Relaxed structures: Fm-3m Al(110) on R-3m PtTe(0001)

5 cells of Al(110) on 4 of PtTe(0001), with [001] along [1-210]; the film is strained by −0.4% and −2.5% in the plane and +1.5% along its normal. The learned potential PET-MAD placed the film on the substrate, for up to three pairs of terminations. DFT then relaxed up to 6 Å on each side of the interface, with the rest of the substrate held and the rest of the film rigid, and the same atoms of each slab alone.

The interface (Al45Pt16Te16), relaxed in r2SCAN+rVV10:
77
Lattice="3.96 0 0 0 13.7178 0 0 0 38.4" pbc="T T F"
Te 1.974 3.427 6.959
Te 3.954 6.856 6.959
Te 1.974 10.286 6.959
Te 3.954 13.715 6.959
Pt 3.955 2.284 8.193
Pt 1.975 5.713 8.193
Pt 3.955 9.143 8.193
Pt 1.975 12.572 8.193
Pt 1.976 1.142 9.681
Pt 3.956 4.571 9.681
Pt 1.976 8.001 9.681
Pt 3.956 11.43 9.681
Te 3.956 0 10.934
Te 1.976 3.43 10.934
Te 3.956 6.859 10.934
Te 1.976 10.289 10.934
Te 0.001 2.302 13.675
Te 1.981 5.676 13.727
Te 0.001 9.081 13.691
Te 1.981 12.566 13.651
Pt 1.981 1.157 14.877
Pt 0.001 11.406 14.871
Pt 0.001 4.557 14.978
Pt 1.981 7.971 14.957
Pt 0.001 0.012 16.32
Pt 1.982 3.388 16.432
Pt 1.982 10.273 16.367
Pt 0.001 6.86 16.457
Te 1.981 12.585 17.496
Te 1.982 5.709 17.703
Te 0.002 9.188 17.727
Te 0.002 2.193 17.765
Al 1.993 9.805 20.033
Al 1.992 1.652 20.061
Al 1.992 4.359 20.233
Al 1.992 7.11 20.225
Al 1.992 12.589 20.178
Al 0.012 0.251 21.474
Al 0.012 2.989 21.544
Al 0.012 5.734 21.531
Al 0.012 11.196 21.456
Al 0.013 8.483 21.555
Al 1.992 1.601 22.988
Al 1.992 4.348 23.042
Al 1.992 7.115 23.038
Al 1.992 9.859 22.987
Al 1.992 12.584 22.989
Al 0.012 0.237 24.42
Al 0.012 2.967 24.441
Al 0.012 5.727 24.441
Al 0.012 8.494 24.439
Al 0.012 11.223 24.423
Al 1.992 1.615 25.91
Al 1.992 4.359 25.91
Al 1.992 7.102 25.91
Al 1.992 9.846 25.91
Al 1.992 12.589 25.91
Al 0.011 0.24 27.364
Al 0.011 2.984 27.364
Al 0.011 5.727 27.364
Al 0.011 8.471 27.364
Al 0.011 11.214 27.364
Al 1.993 1.609 28.755
Al 1.993 4.353 28.755
Al 1.993 7.096 28.755
Al 1.993 9.84 28.755
Al 1.993 12.584 28.755
Al 0.014 0.232 30.232
Al 0.014 2.976 30.232
Al 0.014 5.719 30.232
Al 0.014 8.463 30.232
Al 0.014 11.206 30.232
Al 1.995 1.601 31.585
Al 1.995 4.345 31.585
Al 1.995 7.088 31.585
Al 1.995 9.832 31.585
Al 1.995 12.576 31.585

The strained slab of Fm-3m Al(110) alone (Al45), relaxed in r2SCAN+rVV10:
45
Lattice="3.96 0 0 0 13.7178 0 0 0 25.6" pbc="T T F"
Al 1.996 1.616 7.094
Al 1.996 4.36 7.094
Al 1.996 7.103 7.094
Al 1.996 9.847 7.094
Al 1.996 12.59 7.094
Al 0.016 0.245 8.41
Al 0.016 2.988 8.411
Al 0.016 5.732 8.41
Al 0.016 8.475 8.411
Al 0.016 11.219 8.41
Al 1.996 1.618 9.897
Al 1.996 4.361 9.897
Al 1.996 7.105 9.897
Al 1.996 9.849 9.897
Al 1.996 12.592 9.897
Al 0.016 0.248 11.313
Al 0.016 2.991 11.313
Al 0.016 5.735 11.314
Al 0.016 8.478 11.313
Al 0.016 11.222 11.313
Al 1.996 1.622 12.794
Al 1.996 4.365 12.794
Al 1.996 7.109 12.794
Al 1.996 9.853 12.794
Al 1.996 12.596 12.794
Al 0.015 0.247 14.248
Al 0.015 2.99 14.248
Al 0.015 5.734 14.248
Al 0.015 8.478 14.248
Al 0.015 11.221 14.248
Al 1.997 1.616 15.639
Al 1.997 4.36 15.639
Al 1.997 7.103 15.639
Al 1.997 9.847 15.639
Al 1.997 12.59 15.639
Al 0.018 0.239 17.116
Al 0.018 2.982 17.116
Al 0.018 5.726 17.116
Al 0.018 8.47 17.116
Al 0.018 11.213 17.116
Al 1.999 1.608 18.469
Al 1.999 4.352 18.469
Al 1.999 7.095 18.469
Al 1.999 9.839 18.469
Al 1.999 12.582 18.469
